Relaxed point defects in Zn2Sn2As3N (C2)

Each is one defect in a periodic cell, named by the atoms that it adds and removes. Nearby atoms may have rearranged, and its site needn't be the most stable one. Unless it was free, the lattice is the bulk crystal's, which may come from another functional.

One interstitial H atom (As12HN4Sn8Zn8), relaxed in r2SCAN with the lattice free:
33
Lattice="-0.03 -11.3434 -0.0601 2.5419 16.9951 -4.9621 17.5491 34.0233 -9.9413" pbc="T T T"
H 18.73 40.503 -13.035
N 18.807 35.228 -12.476
Sn 17.045 30.826 -11.952
Sn 17.13 36.41 -11.835
As 14.954 29.556 -11.06
As 14.897 35.227 -11.137
Zn 13.092 36.893 -10.859
As 11.292 24.016 -9.979
Zn 15.417 22.052 -9.8
Zn 15.734 28.386 -9
As 13.654 20.828 -8.861
As 13.896 26.747 -8.902
Sn 11.699 16.612 -8.141
Sn 11.729 22.332 -7.998
N 10.01 15.396 -7.54
N 10.041 21.092 -7.474
Sn 8.295 22.261 -6.972
Sn 8.36 16.648 -6.937
As 6.156 9.693 -6.141
Zn 10.498 14.125 -6.029
As 6.241 15.444 -6.04
Zn 4.378 17.05 -5.935
Zn 4.398 11.364 -5.812
As 8.701 12.642 -5.09
As 2.52 9.86 -4.992
Zn 6.967 2.886 -4.069
Zn 6.937 8.536 -4.079
As 5.1 6.889 -3.941
As 5.161 12.601 -3.836
Sn 2.956 2.417 -3.045
Sn 3.106 8.243 -2.986
N 1.389 7.071 -2.28
As 0.082 -1.554 -0.064

One interstitial S atom (As24N8SSn16Zn16), relaxed in r2SCAN with the lattice free:
65
Lattice="0.0236 11.3938 0.021 9.8506 -5.6669 4.949 -4.8366 22.7492 -14.9443" pbc="T T T"
Sn -1.554 27.749 -12.162
Sn -1.557 22.35 -11.931
As 2.437 18.256 -11.069
As 2.558 23.941 -11.071
Zn 0.858 20.14 -11.003
Zn 0.707 25.535 -10.913
As -1.111 24.052 -9.957
As -1.904 17.53 -9.898
S -0.806 19.422 -9.549
Zn 3.211 17.048 -9.036
Zn 3.38 22.839 -8.996
As 1.436 15.357 -8.895
As 1.578 21.25 -8.859
Sn 5.475 19.432 -8.052
Sn -0.625 22.378 -7.967
Sn 5.562 25.215 -7.978
Sn -0.721 16.384 -7.881
N 3.76 18.265 -7.505
N 3.875 24.019 -7.436
Sn 2.085 19.514 -6.987
Sn 2.135 13.811 -6.935
As 0.032 12.571 -6.054
As 6.141 15.498 -6.121
As -0.029 18.246 -6.134
As 6.135 21.027 -6.139
Zn 4.37 11.365 -5.932
Zn 4.29 17.074 -5.948
Zn -1.815 19.944 -5.928
Zn -1.87 14.103 -5.813
As 2.536 9.815 -5.004
As 2.553 15.511 -4.963
Zn 6.883 8.468 -4.066
Zn 0.767 17.097 -4.069
Zn 0.773 11.383 -4.024
Zn 6.859 14.543 -3.982
As -1.03 9.718 -3.905
As 5.205 12.608 -3.918
As -1.04 15.418 -3.888
As 5.077 18.251 -3.901
Sn 2.986 8.125 -3.037
Sn 3.021 13.781 -3
N 1.292 6.9 -2.516
N 1.276 12.606 -2.468
N 7.4 9.574 -2.42
N 7.464 15.617 -2.4
Sn -0.388 8.123 -1.963
Sn 5.766 10.907 -1.997
Sn 5.719 5.361 -1.909
Sn -0.423 13.816 -1.94
As 3.639 4.038 -1.099
As 3.636 9.73 -1.095
Zn 1.836 5.698 -0.96
Zn 1.815 11.375 -0.933
As 6.278 12.672 -0.095
As 0.056 4.109 0.009
As 0.045 9.814 0.025
As 6.193 6.99 0.082
Zn 4.478 2.744 0.83
Zn 4.452 8.583 0.955
As 2.597 1.167 1.061
As 2.637 6.891 1.088
Sn 6.716 -0.343 1.888
Sn 6.705 5.23 1.966
N 5.007 -1.526 2.405
N 5.063 3.915 2.397

One interstitial Li atom (As24LiN8Sn16Zn16), relaxed in r2SCAN with the lattice free:
65
Lattice="0.0102 11.276 0.0085 9.9035 -5.6253 4.9819 -4.9197 22.5361 -14.9845" pbc="T T T"
N 0.041 20.911 -12.486
Sn -1.66 22.121 -11.975
Sn -1.677 27.704 -12.034
As 2.412 18.094 -11.081
As 2.424 23.724 -11.085
Zn 0.61 25.365 -10.958
Zn 0.568 19.701 -10.938
As -1.281 18.128 -10.057
As -1.214 23.88 -10.041
Zn 3.199 16.912 -9.053
Zn 3.232 22.547 -9.067
As 1.378 15.269 -8.928
As 1.359 20.923 -8.89
Li -0.701 19.54 -8.09
Sn -0.757 16.438 -8.042
Sn 5.464 19.31 -8.036
Sn -0.725 22.282 -8.026
Sn 5.461 24.949 -8.041
N 3.757 18.111 -7.504
N -2.336 20.851 -7.532
N 3.753 23.751 -7.506
Sn 2.054 13.695 -6.974
Sn 2.091 19.325 -6.926
As 6.116 15.293 -6.13
As -0.061 18.066 -6.095
As 6.119 20.911 -6.095
Zn 4.293 11.276 -5.97
As -0.051 12.498 -6.05
Zn -1.919 14.087 -5.92
Zn 4.298 16.92 -5.941
As 2.527 9.742 -4.971
As 2.515 15.389 -4.997
Zn 6.877 8.457 -4.063
Zn 6.799 14.094 -4.125
Zn 0.725 11.264 -4.042
Zn 0.724 16.883 -4.022
As -1.113 9.649 -3.878
As 5.035 12.44 -3.915
As -1.123 15.276 -3.9
As 5.098 18.073 -3.903
Sn 2.981 8.019 -3.009
Sn 2.949 13.684 -3.019
N 1.259 6.831 -2.505
N 7.438 9.647 -2.506
N 1.249 12.477 -2.491
Sn 5.805 5.168 -1.998
Sn -0.443 8.032 -1.96
Sn 5.737 10.855 -1.978
Sn -0.453 13.683 -1.96
As 3.654 4.002 -1.107
As 3.634 9.636 -1.081
Zn 1.818 5.628 -0.955
Zn 1.802 11.27 -0.943
Zn 7.968 14.085 -0.831
As 0.027 4.105 -0.001
As 6.206 6.912 -0.03
As 0.009 9.743 0.002
As 6.195 12.543 0.003
Zn 4.417 2.808 0.921
Zn 4.429 8.454 0.946
As 2.585 1.181 1.075
As 2.591 6.829 1.069
Sn 6.665 -0.419 1.975
Sn 6.672 5.248 1.963
N 4.981 4.016 2.469

One interstitial He atom (As24HeN8Sn16Zn16), relaxed in r2SCAN with the lattice free:
65
Lattice="0.0051 11.2552 0.0075 9.8815 -5.6197 4.978 -4.9152 22.4981 -14.9776" pbc="T T T"
N 0.02 20.877 -12.463
N 0.023 26.502 -12.476
Sn -1.692 27.69 -11.958
Sn -1.688 22.077 -11.94
As 2.394 23.67 -11.068
As 2.427 29.282 -11.092
Zn 0.564 19.659 -10.919
Zn 0.568 25.301 -10.92
As -1.284 18.135 -10
As 4.951 20.965 -9.986
As -1.227 23.775 -9.971
Zn 3.231 16.829 -9.053
Zn 3.165 22.502 -9.03
As 1.346 15.221 -8.9
As 1.353 20.867 -8.868
He 1.131 18.048 -8.776
Sn -0.79 16.432 -8.005
Sn 5.413 19.266 -8.016
Sn -0.754 22.086 -7.997
Sn 5.434 24.889 -8.002
N 3.697 18.083 -7.488
N 3.722 23.701 -7.477
Sn 2.007 13.641 -6.959
Sn 2.043 19.337 -6.869
As -0.092 12.417 -6.063
As 6.082 15.242 -6.08
As -0.08 18.053 -6.071
As 6.089 20.855 -6.079
Zn 4.287 11.259 -5.935
Zn -1.924 14.039 -5.916
Zn 4.251 16.874 -5.945
Zn -1.909 19.672 -5.924
As 2.47 15.338 -4.988
As 2.512 9.749 -4.918
Zn 6.854 8.421 -4.048
Zn 0.681 11.248 -4.023
Zn 6.854 14.074 -4.041
Zn 0.684 16.88 -4.04
As -1.134 9.601 -3.902
As 5.048 12.428 -3.895
As -1.137 15.241 -3.9
As 5.036 18.043 -3.903
Sn 2.947 8.01 -2.982
Sn 2.942 13.649 -3.014
N 1.232 6.814 -2.486
N 7.4 9.618 -2.489
N 1.237 12.454 -2.479
N 7.421 15.265 -2.492
Sn 5.707 5.202 -1.971
Sn -0.473 8.013 -1.962
Sn 5.705 10.831 -1.958
Sn -0.464 13.659 -1.963
As 3.606 3.979 -1.08
As 3.612 9.611 -1.054
Zn 1.775 5.607 -0.937
Zn 1.795 11.254 -0.933
As 6.166 6.897 0.001
As 0.032 9.691 0.013
As 6.179 12.526 0.01
Zn 4.386 2.799 0.952
Zn 4.389 8.429 0.975
As 2.556 1.17 1.099
As 2.564 6.791 1.091
Sn 6.639 -0.422 1.977
Sn 6.644 5.201 1.963

One interstitial Ni atom (As24N8NiSn16Zn16), relaxed in r2SCAN with the lattice free:
65
Lattice="-0.0034 -11.2672 0.0412 -9.8882 -5.6181 -4.9642 -4.9209 -22.481 -14.9442" pbc="T T T"
As -14.794 -35.289 -19.851
N -9.872 -35.389 -17.382
Sn -11.589 -28.477 -16.907
Sn -11.539 -34.157 -16.808
As -7.506 -32.577 -16.053
Zn -9.219 -30.712 -16.125
As -7.49 -26.941 -16.003
Zn -9.313 -25.304 -15.857
As -11.112 -26.824 -14.904
As -4.959 -23.998 -14.92
As -11.052 -21.268 -14.784
Ni -8.835 -20.765 -14.303
Zn -6.674 -28.147 -13.971
Zn -6.753 -22.463 -13.947
As -8.559 -29.744 -13.848
As -8.564 -24.129 -13.802
Sn -4.462 -25.721 -12.955
Sn -10.675 -28.547 -12.937
Sn -4.438 -20.091 -12.942
Sn -10.689 -22.993 -12.837
N -6.156 -26.938 -12.418
N -6.082 -21.338 -12.386
Sn -7.868 -25.747 -11.888
Sn -7.862 -20.206 -11.947
As -3.732 -24.171 -11.007
As -3.766 -18.497 -11.016
As -9.974 -15.702 -11.036
Zn -5.564 -22.553 -10.852
As -9.985 -21.354 -10.944
Zn -11.787 -19.689 -10.886
Zn -5.622 -16.895 -10.916
As -7.428 -18.449 -9.997
As -7.393 -24.052 -9.914
Zn -3.035 -19.714 -8.982
Zn -9.19 -16.888 -9.011
Zn -2.989 -14.083 -8.998
Zn -9.194 -22.536 -8.928
As -4.827 -15.72 -8.879
As -4.848 -21.35 -8.83
As -11.009 -18.53 -8.837
As -11.017 -12.901 -8.847
Sn -6.967 -20.122 -7.991
Sn -6.926 -14.488 -7.992
N -8.63 -15.688 -7.461
N -2.472 -12.863 -7.459
N -2.521 -18.565 -7.384
N -8.65 -10.05 -7.427
Sn -4.201 -17.317 -6.926
Sn -10.324 -14.482 -6.898
Sn -4.185 -11.673 -6.934
Sn -10.358 -8.843 -6.915
As -6.318 -18.526 -6.058
As -6.282 -12.9 -6.042
Zn -8.13 -16.889 -5.894
Zn -8.086 -11.247 -5.875
Zn -1.946 -19.756 -5.846
As -3.718 -15.564 -5.005
As -3.723 -10.003 -4.952
Zn -5.519 -8.432 -4.091
Zn -5.519 -14.081 -4.001
As -7.338 -15.707 -3.868
As -7.31 -10.088 -3.823
Sn -3.203 -5.95 -3.086
Sn -3.257 -11.728 -3.011
N -4.953 -7.128 -2.619

One interstitial Cl atom (As24ClN8Sn16Zn16), relaxed in r2SCAN with the lattice free:
65
Lattice="0.0697 -11.2659 -0.0866 -9.8767 -5.6105 -4.9549 -4.9402 22.4472 -14.8822" pbc="T T T"
As -14.749 15.363 -19.801
Sn -11.462 5.189 -16.957
Sn -11.524 10.835 -16.868
Zn -9.322 8.34 -15.991
As -7.503 12.415 -16.02
As -7.536 17.981 -15.982
Zn -9.353 14.038 -15.811
As -11.116 6.87 -14.934
As -11.127 12.487 -14.852
As -8.417 9.52 -14.042
Zn -6.606 11.212 -14.04
Zn -6.728 16.708 -13.993
As -8.542 3.883 -13.804
Sn -10.477 -0.619 -13.066
Sn -4.341 13.654 -13.046
Sn -10.682 5.175 -12.93
Sn -4.447 19.191 -12.927
N -6.064 6.665 -12.558
N -12.286 -1.633 -12.484
N -5.989 12.436 -12.537
Sn -7.788 7.848 -12.162
Sn -7.669 2.21 -11.917
Cl -10.636 1.946 -11.766
As -9.877 -4.421 -11.153
As -3.649 9.545 -11.089
As -3.764 15.22 -11.06
Zn -5.364 11.269 -11.02
Zn -11.752 -2.824 -10.935
As -8.765 -0.052 -10.919
Zn -5.585 5.524 -10.927
As -7.126 9.576 -10.292
As -7.485 4.089 -10.01
Zn -9.187 -5.597 -9.101
Zn -2.98 2.781 -9.098
As -4.918 1.254 -8.987
As -4.889 6.832 -8.909
Zn -3.045 8.456 -8.944
As -11.048 -7.186 -8.841
As -11.058 -1.614 -8.847
Zn -9.443 0.188 -8.647
Sn -6.979 -3.225 -8.072
Sn -7.001 2.488 -7.991
N -8.668 -4.424 -7.508
N -8.658 -9.895 -7.383
N -2.646 9.781 -7.43
Sn -4.244 -0.268 -7.035
Sn -4.111 5.23 -6.996
Sn -10.395 -8.731 -6.853
Sn -10.368 -3.227 -6.917
As -6.178 -7.216 -6.152
As -6.314 -1.566 -6.157
Zn -8.026 -5.603 -5.971
Zn -8.062 -11.196 -5.916
Zn -2.31 -2.574 -5.803
As -9.844 -12.751 -5.072
As -3.813 -4.358 -5.028
As -3.718 1.35 -5.001
Zn -5.434 -8.387 -4.099
Zn -5.544 -2.729 -4.09
As -7.252 -10.024 -3.92
As -7.291 -4.404 -3.929
Sn -3.213 -6.018 -3.072
Sn -3.282 -0.344 -3.01
N -4.912 -12.834 -2.61
N -4.903 -7.212 -2.519

One interstitial F atom (As24FN8Sn16Zn16), relaxed in r2SCAN with the lattice free:
65
Lattice="-0.0001 11.2845 0.0001 9.9044 -5.6422 5.0274 -5.0039 22.569 -14.996" pbc="T T T"
N -0.096 20.986 -12.489
N -0.078 26.628 -12.476
Sn -1.775 22.198 -11.929
Sn -1.795 27.811 -11.945
As 2.176 18.138 -11.105
As 2.258 23.752 -11.07
Zn 0.42 19.783 -10.948
Zn 0.484 25.433 -10.931
F 4.865 18.137 -9.969
As -1.34 18.233 -9.976
As 4.865 21.159 -9.969
As -1.297 23.882 -9.955
As 4.865 26.563 -9.969
Zn 3.124 17.009 -9.08
Zn 3.073 22.609 -9.022
As 1.303 15.318 -8.905
As 1.266 20.938 -8.909
Sn 5.36 19.352 -8.085
Sn -0.826 16.536 -8.021
Sn -0.823 22.18 -8.003
Sn 5.345 24.944 -7.984
N 3.647 18.176 -7.469
N 3.626 23.771 -7.448
Sn 1.936 13.716 -6.953
Sn 1.952 19.361 -6.954
As -0.168 12.484 -6.058
As 6.008 15.302 -6.064
As -0.156 18.125 -6.075
As 6.009 20.92 -6.06
Zn -1.963 19.784 -5.951
Zn 4.196 11.283 -5.912
Zn -1.981 14.143 -5.948
Zn 4.2 16.971 -5.949
As 2.399 9.771 -4.976
As 2.431 15.413 -4.993
Zn 0.634 16.926 -4.057
Zn 6.811 8.5 -4.021
Zn 0.631 11.329 -4.02
Zn 6.793 14.141 -4.017
As -1.178 9.66 -3.905
As 4.986 12.483 -3.894
As -1.18 15.278 -3.908
As 4.998 18.126 -3.911
Sn 2.894 8.074 -3.016
Sn 2.878 13.719 -3.015
N 1.204 6.844 -2.521
N 7.367 9.695 -2.471
N 1.183 12.533 -2.499
N 7.367 15.335 -2.471
Sn 5.653 5.253 -1.965
Sn -0.515 8.017 -1.985
Sn 5.656 10.894 -1.948
Sn -0.53 13.709 -1.884
As 3.564 4.012 -1.06
As 3.527 9.675 -1.064
Zn 1.757 5.682 -0.947
Zn 1.706 11.367 -0.888
As 6.127 6.955 -0.013
As 6.17 12.59 0.007
Zn 4.41 2.857 0.979
Zn 4.346 8.507 0.962
As 2.654 1.211 1.136
As 2.572 6.825 1.102
Sn 6.625 -0.4 1.977
Sn 6.605 5.272 1.96

One interstitial B atom (As24BN8Sn16Zn16, net moment 0.9 μB), relaxed in r2SCAN with the lattice free:
65
Lattice="0 11.3773 0 9.9296 -5.6886 4.9693 -4.9417 22.7546 -14.9691" pbc="T T T"
N 0 26.828 -12.429
Sn -1.67 22.302 -12.02
Sn -1.693 28.05 -11.918
As 2.426 18.283 -11.092
As 2.428 23.95 -11.105
Zn 0.621 19.952 -11.001
Zn 0.59 25.597 -10.919
As -1.191 18.51 -10.069
As -1.144 23.946 -10.062
Zn 3.233 17.103 -9.07
Zn 3.2 22.779 -9.058
As 1.416 15.458 -8.937
As 1.393 21.112 -8.938
Sn -0.561 16.914 -8.103
Sn 5.468 19.532 -8.022
Sn -0.74 22.291 -8.041
Sn 5.449 25.193 -8.036
N -2.467 14.456 -7.49
B -2.467 15.776 -7.49
N 3.756 18.321 -7.513
N -2.467 21.13 -7.491
N 3.744 23.989 -7.504
Sn 2.016 13.814 -7.005
Sn 2.093 19.577 -6.963
As 0.064 12.402 -6.077
As 6.127 15.443 -6.128
As -0.009 18.389 -6.071
Zn 4.229 17.018 -6.022
As 6.134 21.108 -6.045
Zn 4.306 11.413 -5.934
Zn -1.905 19.951 -5.924
Zn -1.841 13.81 -5.72
As 2.425 15.528 -5.055
As 2.57 9.84 -4.957
Zn 6.837 19.499 -4.292
Zn 6.9 14.262 -4.088
Zn 0.689 17.101 -4.078
Zn 0.766 11.329 -3.99
As -1.139 15.42 -3.967
As -1.132 9.754 -3.884
As 5.004 12.7 -3.941
As 4.931 18.091 -3.934
Sn 2.98 8.125 -3.006
Sn 2.902 13.888 -3.048
N 1.251 6.923 -2.508
N 1.239 12.633 -2.499
Sn 5.736 5.225 -1.971
Sn -0.454 8.127 -1.975
Sn -0.473 13.843 -1.99
Sn 5.556 11.226 -1.908
As 3.602 4.046 -1.074
As 3.58 9.769 -1.074
Zn 1.795 5.713 -0.953
Zn 1.762 11.415 -0.942
As 0.004 4.155 -0.006
As 0.004 9.832 -0.006
As 6.186 1.444 0.057
As 6.14 6.88 0.051
Zn 4.406 8.532 0.907
Zn 4.374 2.886 0.99
As 2.57 1.217 1.081
As 2.567 6.884 1.093
Sn 6.688 -0.393 1.906
Sn 6.665 5.236 2.009
N 4.996 -1.616 2.418

One interstitial O atom (As24N8OSn16Zn16), relaxed in r2SCAN with the lattice free:
65
Lattice="0.0098 11.3461 -0.0189 9.8438 -5.6729 4.9872 -4.9287 -22.6714 -14.9399" pbc="T T T"
Sn -1.705 -17.56 -11.986
Sn -1.745 -11.684 -11.951
As 2.376 -21.478 -11.026
As 2.247 -15.728 -11.027
Zn 0.549 -19.861 -10.887
Zn 0.511 -13.845 -10.881
As 4.908 -18.521 -9.966
As -0.6 -16.234 -9.996
O -1.293 -14.586 -10.027
As -1.237 -10.031 -9.952
Zn -2.94 -2.666 -9.071
Zn 3.186 -22.654 -8.997
Zn 3.087 -16.986 -9.036
As 1.312 -18.68 -8.825
As 1.367 -12.907 -8.81
Sn 5.379 -20.224 -7.987
Sn 5.348 -14.568 -8.014
Sn -0.76 -11.708 -7.964
Sn -0.823 -6.258 -7.797
N 3.654 -15.782 -7.485
N 3.715 -10.11 -7.457
Sn 1.97 -14.585 -6.931
Sn 2 -8.932 -6.927
As 5.996 -18.585 -6.082
As 6.037 -13.022 -6.054
As -0.099 -10.142 -6.018
As -0.116 -4.465 -6.032
Zn 4.181 -16.982 -5.936
Zn 4.278 -11.319 -5.914
Zn -1.918 -2.789 -5.922
As 2.477 -12.888 -4.961
As 2.453 -7.209 -4.977
Zn 6.804 -14.215 -4.007
Zn 0.676 -5.661 -3.999
Zn 0.724 0.004 -4.036
As 4.98 -15.838 -3.882
As 5.165 -10.133 -3.912
As -1.125 -1.617 -3.878
As -1.123 4.035 -3.883
Sn 3 -8.906 -3.032
Sn 2.919 -3.241 -3.003
N 7.396 -7.229 -2.465
N 1.228 -4.448 -2.459
N 1.302 1.235 -2.519
N 7.293 -13.082 -2.383
Sn -0.458 2.389 -1.97
Sn 5.649 -11.779 -1.947
Sn 5.68 -6.055 -1.946
Sn -0.47 -3.23 -1.95
As 3.599 -7.313 -1.074
As 3.565 -1.645 -1.063
Zn 1.78 0.02 -0.957
Zn 1.792 5.688 -0.926
Zn 7.869 -14.246 -0.821
As 6.175 1.296 -0.046
As 0.008 4.13 -0.015
As 6.111 -4.403 0.061
Zn 4.4 2.789 0.892
Zn 4.362 -2.808 0.98
As 2.526 1.217 1.068
As 2.573 6.865 1.127
Sn 6.635 -0.356 1.942
Sn 6.601 -6.1 2.019
N 4.949 3.955 2.448
N 4.9 -1.509 2.452

One interstitial C atom (As24CN8Sn16Zn16), relaxed in r2SCAN with the lattice free:
65
Lattice="0 11.3786 0 9.9064 -5.6893 4.9631 -4.9103 22.7572 -14.9898" pbc="T T T"
As -4.903 26.94 -14.984
As -4.903 32.622 -14.984
N 0.024 26.863 -12.441
Sn -1.649 22.332 -12.027
Sn -1.664 28.09 -11.93
As 2.444 18.312 -11.106
As 2.454 23.975 -11.111
Zn 0.644 19.986 -11.016
Zn 0.628 25.632 -10.94
As -1.17 18.553 -10.087
As -1.097 23.974 -10.067
Zn 3.238 17.126 -9.079
Zn 3.212 22.804 -9.058
As 1.428 15.471 -8.945
As 1.408 21.135 -8.939
Sn -0.581 16.911 -8.141
Sn 5.453 25.223 -8.051
Sn 5.467 19.554 -8.041
Sn -0.723 22.315 -8.042
N -2.448 14.499 -7.489
C -2.448 15.726 -7.489
N 3.758 18.344 -7.52
N -2.448 21.158 -7.489
N 3.753 24.015 -7.504
Sn 2.032 13.847 -7.005
Sn 2.086 19.585 -6.967
As 0.075 12.435 -6.082
As 6.129 15.468 -6.139
As -0.024 18.386 -6.09
As 6.138 21.144 -6.072
Zn 4.237 17.046 -6.027
Zn 4.306 11.442 -5.929
Zn -1.887 19.979 -5.919
Zn -1.825 13.807 -5.628
As 2.567 9.862 -4.968
As 2.444 15.551 -5.047
Zn 6.836 19.496 -4.386
Zn 6.897 14.29 -4.096
Zn 0.704 17.131 -4.086
Zn 0.773 11.356 -3.988
As -1.118 9.778 -3.876
As 5.035 12.696 -3.925
As -1.128 15.455 -3.943
As 4.936 18.124 -3.932
Sn 2.979 8.158 -3.01
Sn 2.925 13.895 -3.048
N 1.257 6.947 -2.511
N 1.252 12.654 -2.495
Sn 5.734 5.247 -1.973
Sn -0.443 8.155 -1.964
Sn -0.457 13.865 -1.974
Sn 5.592 11.221 -1.874
As 3.602 4.067 -1.075
As 3.583 9.781 -1.07
Zn 1.799 5.736 -0.957
Zn 1.773 11.436 -0.936
As 6.181 1.485 0.072
As 6.108 6.906 0.052
Zn 4.383 8.564 0.925
Zn 4.366 2.918 1.001
As 2.567 1.244 1.091
As 2.557 6.908 1.096
Sn 6.675 -0.356 1.916
Sn 6.659 5.264 2.012
N 4.986 -1.584 2.426
